Relaxed structures from a DFT study of the gas-phase protolysis Ga(CH3)3 + CH3OH → Ga(CH3O)(CH3)2 + CH4

They can include metastable forms and fragments. Learned potentials proposed many of the starting structures.

A free molecule (3 C, 1 Ga, 9 H and 1 O atoms, singlet), relaxed in ωB97X-D3(BJ):
14
pbc="F F F"
Ga -0.215 -0.447 0.238
C -1.511 -1.512 1.241
H -1.201 -2.561 1.356
H -1.656 -1.076 2.243
H -2.487 -1.487 0.733
C 1.503 -0.932 -0.577
H 1.488 -0.733 -1.66
H 2.32 -0.331 -0.146
H 1.74 -1.996 -0.424
C 0.03 2.237 -0.622
H 0.256 3.089 0.046
H -0.534 2.632 -1.487
H 0.995 1.849 -1.003
O -0.727 1.268 0.061

The reactants' complex (4 C, 1 Ga, 13 H and 1 O atoms, singlet), relaxed in ωB97X-D3(BJ):
19
pbc="F F F"
Ga 0.293 0.037 -0.696
C 0.916 -1.843 -0.686
H 1.404 -2.122 0.263
H 1.659 -2.005 -1.486
H 0.087 -2.547 -0.865
C -0.95 0.656 -2.116
H -1.735 -0.089 -2.327
H -1.44 1.611 -1.863
H -0.402 0.823 -3.059
C 1.392 1.411 0.234
H 2.167 1.797 -0.45
H 0.793 2.282 0.552
H 1.916 1.013 1.118
C -0.83 -0.318 2.19
H -0.135 -1.166 2.197
H -0.302 0.583 2.538
H -1.682 -0.54 2.851
O -1.275 -0.168 0.836
H -1.874 0.586 0.768
